Relaxed structures from a DFT study of SiCl2F2 adsorbed on Si-terminated NiSi2(111)

They can include metastable forms and reference structures, such as a clean host or a free molecule. Learned potentials proposed many of the starting structures, and made any amorphous part.

A slab (Cl2F2Ni36Si73), relaxed in rev-vdW-DF2 with the first 54 atoms held:
113
Lattice="11.5344 0 0 -5.7672 9.9891 0 0 0 30" pbc="T T F"
Si 0 2.22 6
Si 3.845 2.22 6
Si 7.69 2.22 6
Si -1.922 5.55 6
Si 1.922 5.55 6
Si 5.767 5.55 6
Si -3.845 8.879 6
Si 0 8.879 6
Si 3.845 8.879 6
Ni 1.922 1.11 6.785
Ni 5.767 1.11 6.785
Ni 9.612 1.11 6.785
Ni 0 4.44 6.785
Ni 3.845 4.44 6.785
Ni 7.69 4.44 6.785
Ni -1.922 7.769 6.785
Ni 1.922 7.769 6.785
Ni 5.767 7.769 6.785
Si 0 0 7.57
Si 3.845 0 7.57
Si 7.69 0 7.57
Si -1.922 3.33 7.57
Si 1.922 3.33 7.57
Si 5.767 3.33 7.57
Si -3.845 6.659 7.57
Si 0 6.659 7.57
Si 3.845 6.659 7.57
Si 1.922 1.11 9.139
Si 5.767 1.11 9.139
Si 9.612 1.11 9.139
Si 0 4.44 9.139
Si 3.845 4.44 9.139
Si 7.69 4.44 9.139
Si -1.922 7.769 9.139
Si 1.922 7.769 9.139
Si 5.767 7.769 9.139
Ni 0 0 9.924
Ni 3.845 0 9.924
Ni 7.69 0 9.924
Ni -1.922 3.33 9.924
Ni 1.922 3.33 9.924
Ni 5.767 3.33 9.924
Ni -3.845 6.659 9.924
Ni 0 6.659 9.924
Ni 3.845 6.659 9.924
Si 0 2.22 10.709
Si 3.845 2.22 10.709
Si 7.69 2.22 10.709
Si -1.922 5.55 10.709
Si 1.922 5.55 10.709
Si 5.767 5.55 10.709
Si -3.845 8.879 10.709
Si 0 8.879 10.709
Si 3.845 8.879 10.709
Si -1.889 3.31 12.271
Si 1.956 3.31 12.271
Si 5.801 3.31 12.271
Si -3.811 6.639 12.271
Si 0.034 6.639 12.271
Si 3.879 6.639 12.271
Si -5.733 9.969 12.271
Si -1.888 9.969 12.271
Si 1.956 9.969 12.271
Ni 0.036 2.199 13.063
Ni 3.882 2.199 13.063
Ni 7.726 2.199 13.065
Ni -1.886 5.528 13.065
Ni 1.959 5.528 13.065
Ni 5.804 5.528 13.065
Ni -3.808 8.857 13.064
Ni 0.037 8.857 13.064
Ni 3.881 8.857 13.064
Si 1.961 1.087 13.849
Si 5.806 1.087 13.851
Si 9.651 1.087 13.851
Si 0.039 4.417 13.851
Si 3.884 4.417 13.851
Si 7.729 4.416 13.853
Si -1.883 7.746 13.851
Si 1.961 7.746 13.851
Si 5.806 7.746 13.851
Si 0.054 2.188 15.442
Si 3.9 2.188 15.442
Si 7.745 2.188 15.444
Si -1.868 5.517 15.445
Si 1.977 5.518 15.444
Si 5.823 5.517 15.445
Si -3.79 8.845 15.443
Si 0.056 8.846 15.442
Si 3.898 8.846 15.442
Ni 1.978 1.077 16.154
Ni 5.823 1.077 16.157
Ni 9.666 1.078 16.157
Ni 0.055 4.407 16.159
Ni 3.9 4.407 16.159
Ni 7.745 4.406 16.16
Ni -1.867 7.736 16.157
Ni 1.978 7.737 16.159
Ni 5.822 7.737 16.157
Si -1.866 3.296 16.886
Si 1.977 3.297 16.88
Si 5.821 3.296 16.886
Si -3.79 6.627 16.886
Si 0.055 6.627 16.885
Si 3.9 6.627 16.885
Si -5.714 9.957 16.875
Si -1.866 9.957 16.876
Si 1.977 9.957 16.884
F 0.67 1.75 19.973
F 3.233 1.748 19.979
Cl -3.818 9.079 20.154
Si 1.949 1.061 20.605
Cl 1.945 1.371 22.602

A slab (Cl2F2Ni36Si73), relaxed in rev-vdW-DF2 with the first 54 atoms held:
113
Lattice="11.5344 0 0 -5.7672 9.9891 0 0 0 30" pbc="T T F"
Si 0 2.22 6
Si 3.845 2.22 6
Si 7.69 2.22 6
Si -1.922 5.55 6
Si 1.922 5.55 6
Si 5.767 5.55 6
Si -3.845 8.879 6
Si 0 8.879 6
Si 3.845 8.879 6
Ni 1.922 1.11 6.785
Ni 5.767 1.11 6.785
Ni 9.612 1.11 6.785
Ni 0 4.44 6.785
Ni 3.845 4.44 6.785
Ni 7.69 4.44 6.785
Ni -1.922 7.769 6.785
Ni 1.922 7.769 6.785
Ni 5.767 7.769 6.785
Si 0 0 7.57
Si 3.845 0 7.57
Si 7.69 0 7.57
Si -1.922 3.33 7.57
Si 1.922 3.33 7.57
Si 5.767 3.33 7.57
Si -3.845 6.659 7.57
Si 0 6.659 7.57
Si 3.845 6.659 7.57
Si 1.922 1.11 9.139
Si 5.767 1.11 9.139
Si 9.612 1.11 9.139
Si 0 4.44 9.139
Si 3.845 4.44 9.139
Si 7.69 4.44 9.139
Si -1.922 7.769 9.139
Si 1.922 7.769 9.139
Si 5.767 7.769 9.139
Ni 0 0 9.924
Ni 3.845 0 9.924
Ni 7.69 0 9.924
Ni -1.922 3.33 9.924
Ni 1.922 3.33 9.924
Ni 5.767 3.33 9.924
Ni -3.845 6.659 9.924
Ni 0 6.659 9.924
Ni 3.845 6.659 9.924
Si 0 2.22 10.709
Si 3.845 2.22 10.709
Si 7.69 2.22 10.709
Si -1.922 5.55 10.709
Si 1.922 5.55 10.709
Si 5.767 5.55 10.709
Si -3.845 8.879 10.709
Si 0 8.879 10.709
Si 3.845 8.879 10.709
Si -1.888 3.31 12.271
Si 1.957 3.31 12.271
Si 5.802 3.31 12.271
Si -3.811 6.639 12.271
Si 0.034 6.64 12.272
Si 3.879 6.64 12.271
Si -5.733 9.97 12.271
Si -1.888 9.97 12.271
Si 1.957 9.97 12.271
Ni 0.037 2.198 13.065
Ni 3.882 2.199 13.065
Ni 7.727 2.198 13.066
Ni -1.886 5.527 13.063
Ni 1.96 5.528 13.064
Ni 5.804 5.528 13.065
Ni -3.809 8.858 13.063
Ni 0.038 8.858 13.063
Ni 3.882 8.858 13.065
Si -1.883 7.747 13.848
Si 1.962 1.087 13.851
Si 5.806 1.087 13.851
Si 9.652 1.087 13.852
Si 0.04 4.417 13.85
Si 3.884 4.417 13.852
Si 7.729 4.417 13.852
Si 1.962 7.747 13.85
Si 5.806 7.747 13.851
Si 0.055 2.188 15.444
Si 3.9 2.189 15.444
Si 7.746 2.188 15.445
Si -1.867 5.516 15.442
Si 1.98 5.516 15.442
Si 5.822 5.517 15.444
Si -3.791 8.848 15.442
Si 0.057 8.849 15.442
Si 3.9 8.848 15.444
Ni 1.978 1.078 16.158
Ni 5.823 1.078 16.159
Ni 9.668 1.077 16.16
Ni 0.056 4.407 16.157
Ni 3.9 4.407 16.16
Ni 7.745 4.408 16.159
Ni -1.867 7.737 16.153
Ni 1.979 7.737 16.157
Ni 5.822 7.738 16.158
Si -1.866 3.298 16.885
Si 1.977 3.298 16.886
Si 5.823 3.298 16.886
Si -3.79 6.629 16.879
Si 0.057 6.627 16.874
Si 3.9 6.628 16.885
Si -5.711 9.957 16.886
Si -1.868 9.957 16.879
Si 1.978 9.957 16.885
F -3.069 8.438 19.996
Cl -1.805 5.77 20.146
Cl -0.126 8.674 20.148
Si -1.83 7.722 20.678
F -2.02 7.83 22.245

A slab (Cl2F2Ni36Si73), relaxed in rev-vdW-DF2 with the first 54 atoms held:
113
Lattice="11.5344 0 0 -5.7672 9.9891 0 0 0 30" pbc="T T F"
Si 0 2.22 6
Si 3.845 2.22 6
Si 7.69 2.22 6
Si -1.922 5.55 6
Si 1.922 5.55 6
Si 5.767 5.55 6
Si -3.845 8.879 6
Si 0 8.879 6
Si 3.845 8.879 6
Ni 1.922 1.11 6.785
Ni 5.767 1.11 6.785
Ni 9.612 1.11 6.785
Ni 0 4.44 6.785
Ni 3.845 4.44 6.785
Ni 7.69 4.44 6.785
Ni -1.922 7.769 6.785
Ni 1.922 7.769 6.785
Ni 5.767 7.769 6.785
Si 0 0 7.57
Si 3.845 0 7.57
Si 7.69 0 7.57
Si -1.922 3.33 7.57
Si 1.922 3.33 7.57
Si 5.767 3.33 7.57
Si -3.845 6.659 7.57
Si 0 6.659 7.57
Si 3.845 6.659 7.57
Si 1.922 1.11 9.139
Si 5.767 1.11 9.139
Si 9.612 1.11 9.139
Si 0 4.44 9.139
Si 3.845 4.44 9.139
Si 7.69 4.44 9.139
Si -1.922 7.769 9.139
Si 1.922 7.769 9.139
Si 5.767 7.769 9.139
Ni 0 0 9.924
Ni 3.845 0 9.924
Ni 7.69 0 9.924
Ni -1.922 3.33 9.924
Ni 1.922 3.33 9.924
Ni 5.767 3.33 9.924
Ni -3.845 6.659 9.924
Ni 0 6.659 9.924
Ni 3.845 6.659 9.924
Si 0 2.22 10.709
Si 3.845 2.22 10.709
Si 7.69 2.22 10.709
Si -1.922 5.55 10.709
Si 1.922 5.55 10.709
Si 5.767 5.55 10.709
Si -3.845 8.879 10.709
Si 0 8.879 10.709
Si 3.845 8.879 10.709
Si -1.888 3.31 12.271
Si 1.956 3.31 12.271
Si 5.801 3.31 12.271
Si -3.811 6.64 12.271
Si 0.034 6.64 12.271
Si 3.878 6.64 12.271
Si -5.733 9.969 12.271
Si -1.888 9.969 12.271
Si 1.956 9.969 12.271
Ni 0.037 2.198 13.064
Ni 3.881 2.198 13.064
Ni 7.726 2.198 13.064
Ni -1.885 5.528 13.063
Ni 1.959 5.528 13.065
Ni 5.803 5.529 13.063
Ni -3.808 8.858 13.065
Ni 0.037 8.858 13.065
Ni 3.881 8.858 13.065
Si 7.728 4.417 13.848
Si 1.961 1.087 13.851
Si 5.806 1.087 13.85
Si 9.651 1.087 13.851
Si 0.039 4.417 13.851
Si 3.883 4.417 13.85
Si -1.883 7.747 13.851
Si 1.961 7.746 13.853
Si 5.806 7.747 13.851
Si 0.056 2.187 15.443
Si 3.898 2.187 15.442
Si 7.745 2.186 15.443
Si -1.867 5.518 15.442
Si 1.977 5.518 15.444
Si 5.821 5.519 15.442
Si -3.79 8.848 15.444
Si 0.055 8.847 15.445
Si 3.899 8.847 15.445
Ni 1.977 1.078 16.159
Ni 5.822 1.077 16.157
Ni 9.667 1.078 16.158
Ni 0.055 4.408 16.158
Ni 3.899 4.408 16.157
Ni 7.744 4.407 16.154
Ni -1.867 7.737 16.158
Ni 1.977 7.736 16.16
Ni 5.822 7.737 16.159
Si -1.867 3.298 16.877
Si 1.977 3.298 16.884
Si 5.82 3.298 16.874
Si -3.79 6.627 16.879
Si 0.054 6.626 16.886
Si 3.901 6.626 16.886
Si -5.713 9.957 16.885
Si -1.867 9.957 16.885
Si 1.977 9.957 16.886
F 6.395 5.099 19.944
F -2.577 5.114 19.988
Cl 7.689 2.449 20.16
Si 7.67 4.423 20.599
Cl 7.632 4.746 22.593

A slab (Cl2F2Ni36Si73), relaxed in rev-vdW-DF2 with the first 54 atoms held:
113
Lattice="11.5344 0 0 -5.7672 9.9891 0 0 0 30" pbc="T T F"
Si 0 2.22 6
Si 3.845 2.22 6
Si 7.69 2.22 6
Si -1.922 5.55 6
Si 1.922 5.55 6
Si 5.767 5.55 6
Si -3.845 8.879 6
Si 0 8.879 6
Si 3.845 8.879 6
Ni 1.922 1.11 6.785
Ni 5.767 1.11 6.785
Ni 9.612 1.11 6.785
Ni 0 4.44 6.785
Ni 3.845 4.44 6.785
Ni 7.69 4.44 6.785
Ni -1.922 7.769 6.785
Ni 1.922 7.769 6.785
Ni 5.767 7.769 6.785
Si 0 0 7.57
Si 3.845 0 7.57
Si 7.69 0 7.57
Si -1.922 3.33 7.57
Si 1.922 3.33 7.57
Si 5.767 3.33 7.57
Si -3.845 6.659 7.57
Si 0 6.659 7.57
Si 3.845 6.659 7.57
Si 1.922 1.11 9.139
Si 5.767 1.11 9.139
Si 9.612 1.11 9.139
Si 0 4.44 9.139
Si 3.845 4.44 9.139
Si 7.69 4.44 9.139
Si -1.922 7.769 9.139
Si 1.922 7.769 9.139
Si 5.767 7.769 9.139
Ni 0 0 9.924
Ni 3.845 0 9.924
Ni 7.69 0 9.924
Ni -1.922 3.33 9.924
Ni 1.922 3.33 9.924
Ni 5.767 3.33 9.924
Ni -3.845 6.659 9.924
Ni 0 6.659 9.924
Ni 3.845 6.659 9.924
Si 0 2.22 10.709
Si 3.845 2.22 10.709
Si 7.69 2.22 10.709
Si -1.922 5.55 10.709
Si 1.922 5.55 10.709
Si 5.767 5.55 10.709
Si -3.845 8.879 10.709
Si 0 8.879 10.709
Si 3.845 8.879 10.709
Si -1.888 3.309 12.272
Si 1.957 3.309 12.271
Si 5.8 3.309 12.271
Si -3.811 6.64 12.271
Si 0.034 6.64 12.271
Si 3.879 6.639 12.27
Si -5.732 9.968 12.271
Si -1.888 9.969 12.272
Si 1.956 9.968 12.271
Ni 0.038 2.197 13.062
Ni 3.882 2.198 13.066
Ni 7.725 2.197 13.063
Ni -1.886 5.529 13.063
Ni 1.96 5.528 13.063
Ni 5.803 5.528 13.063
Ni -3.808 8.857 13.066
Ni 0.037 8.857 13.066
Ni 3.882 8.856 13.063
Si 9.651 1.086 13.847
Si 0.04 4.417 13.847
Si 7.728 4.417 13.846
Si 1.962 1.086 13.853
Si 5.806 1.086 13.853
Si 3.884 4.417 13.852
Si -1.883 7.746 13.854
Si 1.962 7.746 13.852
Si 5.806 7.746 13.852
Si 0.058 2.185 15.441
Si 3.9 2.187 15.446
Si 7.743 2.185 15.441
Si -1.867 5.519 15.442
Si 1.979 5.517 15.442
Si 5.821 5.518 15.442
Si -3.789 8.846 15.447
Si 0.055 8.846 15.446
Si 3.901 8.845 15.442
Ni 7.743 4.408 16.149
Ni 1.978 1.076 16.161
Ni 5.823 1.077 16.162
Ni 9.668 1.075 16.15
Ni 0.057 4.407 16.151
Ni 3.899 4.407 16.16
Ni -1.867 7.736 16.163
Ni 1.979 7.736 16.159
Ni 5.822 7.736 16.16
Si -1.867 3.296 16.86
Si 1.975 3.297 16.887
Si 5.823 3.299 16.884
Si -3.791 6.624 16.885
Si 0.057 6.624 16.885
Si 3.9 6.626 16.884
Si -5.714 9.958 16.887
Si -1.867 9.956 16.888
Si 1.98 9.955 16.884
F -0.681 2.452 20.102
Cl 7.902 2.277 20.151
Cl -1.893 5.146 20.212
Si 9.607 3.193 20.739
F 9.738 3.08 22.312

A slab (Cl2F2Ni36Si73), relaxed in rev-vdW-DF2 with the first 54 atoms held:
113
Lattice="11.5344 0 0 -5.7672 9.9891 0 0 0 30" pbc="T T F"
Si 0 2.22 6
Si 3.845 2.22 6
Si 7.69 2.22 6
Si -1.922 5.55 6
Si 1.922 5.55 6
Si 5.767 5.55 6
Si -3.845 8.879 6
Si 0 8.879 6
Si 3.845 8.879 6
Ni 1.922 1.11 6.785
Ni 5.767 1.11 6.785
Ni 9.612 1.11 6.785
Ni 0 4.44 6.785
Ni 3.845 4.44 6.785
Ni 7.69 4.44 6.785
Ni -1.922 7.769 6.785
Ni 1.922 7.769 6.785
Ni 5.767 7.769 6.785
Si 0 0 7.57
Si 3.845 0 7.57
Si 7.69 0 7.57
Si -1.922 3.33 7.57
Si 1.922 3.33 7.57
Si 5.767 3.33 7.57
Si -3.845 6.659 7.57
Si 0 6.659 7.57
Si 3.845 6.659 7.57
Si 1.922 1.11 9.139
Si 5.767 1.11 9.139
Si 9.612 1.11 9.139
Si 0 4.44 9.139
Si 3.845 4.44 9.139
Si 7.69 4.44 9.139
Si -1.922 7.769 9.139
Si 1.922 7.769 9.139
Si 5.767 7.769 9.139
Ni 0 0 9.924
Ni 3.845 0 9.924
Ni 7.69 0 9.924
Ni -1.922 3.33 9.924
Ni 1.922 3.33 9.924
Ni 5.767 3.33 9.924
Ni -3.845 6.659 9.924
Ni 0 6.659 9.924
Ni 3.845 6.659 9.924
Si 0 2.22 10.709
Si 3.845 2.22 10.709
Si 7.69 2.22 10.709
Si -1.922 5.55 10.709
Si 1.922 5.55 10.709
Si 5.767 5.55 10.709
Si -3.845 8.879 10.709
Si 0 8.879 10.709
Si 3.845 8.879 10.709
Si -1.888 3.31 12.271
Si 1.956 3.31 12.271
Si 5.801 3.31 12.271
Si -3.811 6.64 12.271
Si 0.034 6.64 12.271
Si 3.879 6.64 12.271
Si -5.733 9.969 12.271
Si -1.888 9.969 12.271
Si 1.956 9.969 12.271
Ni 0.036 2.198 13.064
Ni 3.882 2.198 13.064
Ni 7.727 2.198 13.064
Ni -1.886 5.528 13.065
Ni 1.959 5.528 13.063
Ni 5.804 5.528 13.063
Ni -3.808 8.858 13.065
Ni 0.036 8.858 13.065
Ni 3.882 8.858 13.065
Si 3.884 4.417 13.848
Si 1.961 1.087 13.851
Si 5.807 1.087 13.851
Si 9.651 1.087 13.851
Si 0.039 4.417 13.851
Si 7.729 4.417 13.851
Si -1.883 7.746 13.853
Si 1.961 7.746 13.851
Si 5.807 7.746 13.851
Si 0.054 2.187 15.442
Si 3.9 2.186 15.443
Si 7.746 2.187 15.442
Si -1.867 5.518 15.444
Si 1.977 5.518 15.442
Si 5.823 5.518 15.442
Si -3.789 8.847 15.445
Si 0.054 8.847 15.445
Si 3.9 8.848 15.444
Ni 1.977 1.077 16.157
Ni 5.823 1.077 16.157
Ni 9.668 1.077 16.159
Ni 0.055 4.407 16.157
Ni 3.9 4.407 16.154
Ni 7.745 4.407 16.157
Ni -1.867 7.736 16.16
Ni 1.978 7.737 16.159
Ni 5.823 7.737 16.159
Si -1.867 3.298 16.884
Si 1.976 3.298 16.875
Si 5.824 3.298 16.875
Si -3.791 6.626 16.886
Si 0.056 6.626 16.886
Si 3.9 6.627 16.879
Si -5.711 9.957 16.885
Si -1.867 9.957 16.886
Si 1.977 9.957 16.885
F 2.606 5.094 19.969
F 5.169 5.096 19.966
Cl 3.89 2.437 20.156
Si 3.888 4.41 20.599
Cl 3.891 4.727 22.595
